Relaxed structures: V(110) on Zr-ended Zr2SnC(0001) (211 MAX structure)

The metal film is strained to fit the substrate, and the learned potential PET-MAD placed it. DFT then relaxed the substrate's upper half and the film's two nearest planes, with the rest of the film rigid.

The substrate's slab alone (10 C, 10 Sn and 20 Zr atoms), relaxed in r2SCAN+rVV10:
40
Lattice="-5.0483 2.9146 0 -1.6828 -8.7439 0 0 0 32.4472" pbc="T T F"
Sn -5.049 -6.799 5.5
Sn -1.683 -6.799 5.5
Sn -3.366 -3.885 5.5
Sn -5.049 -0.97 5.5
Sn -1.683 -0.97 5.5
Zr -5.048 -4.858 8.073
Zr -1.683 -4.858 8.073
Zr -3.365 -1.943 8.073
Zr -5.048 0.971 8.073
Zr -1.683 0.971 8.073
C -3.366 -5.829 9.316
C -5.048 -2.914 9.316
C -1.683 -2.914 9.316
C -3.366 0 9.316
C 0 0 9.316
Zr -1.683 -6.801 10.563
Zr -3.366 -3.886 10.563
Zr -5.048 -0.971 10.563
Zr -1.683 -0.971 10.563
Zr -3.366 1.943 10.563
Sn -5.048 -4.858 12.969
Sn -1.683 -4.858 12.969
Sn -3.366 -1.943 12.969
Sn -5.048 0.972 12.969
Sn -1.683 0.972 12.969
Zr -1.684 -6.805 15.391
Zr -3.367 -3.89 15.391
Zr -5.05 -0.976 15.391
Zr -1.684 -0.976 15.391
Zr -3.367 1.939 15.391
C -3.367 -5.834 16.645
C -5.05 -2.919 16.645
C -1.684 -2.919 16.645
C -3.367 -0.004 16.645
C -0.002 -0.004 16.645
Zr -5.05 -4.862 17.868
Zr -1.684 -4.862 17.868
Zr -3.367 -1.947 17.868
Zr -5.05 0.967 17.868
Zr -1.684 0.967 17.868

The strained film alone (32 V atoms), relaxed in r2SCAN+rVV10:
32
Lattice="-5.0483 2.9146 0 -1.6828 -8.7439 0 0 0 32.4472" pbc="T T F"
V -1.854 -7.797 20.238
V -4.379 -6.34 20.238
V -2.065 -5.247 20.238
V -4.589 -3.789 20.238
V -2.275 -2.696 20.238
V -4.799 -1.239 20.238
V -2.485 -0.146 20.238
V -5.01 1.311 20.238
V -3.117 -7.068 22.251
V -5.641 -5.611 22.251
V -3.328 -4.518 22.251
V -1.014 -3.425 22.251
V -5.852 -3.061 22.251
V -3.538 -1.968 22.251
V -1.224 -0.875 22.251
V -3.748 0.583 22.251
V -1.855 -7.797 24.35
V -4.38 -6.339 24.35
V -2.066 -5.246 24.35
V -4.59 -3.789 24.35
V -2.276 -2.696 24.35
V -4.8 -1.239 24.35
V -2.486 -0.146 24.35
V -5.011 1.312 24.35
V -3.117 -7.068 26.454
V -5.642 -5.611 26.454
V -3.328 -4.518 26.454
V -1.014 -3.425 26.454
V -5.852 -3.06 26.454
V -3.538 -1.967 26.454
V -1.224 -0.874 26.454
V -3.748 0.583 26.454
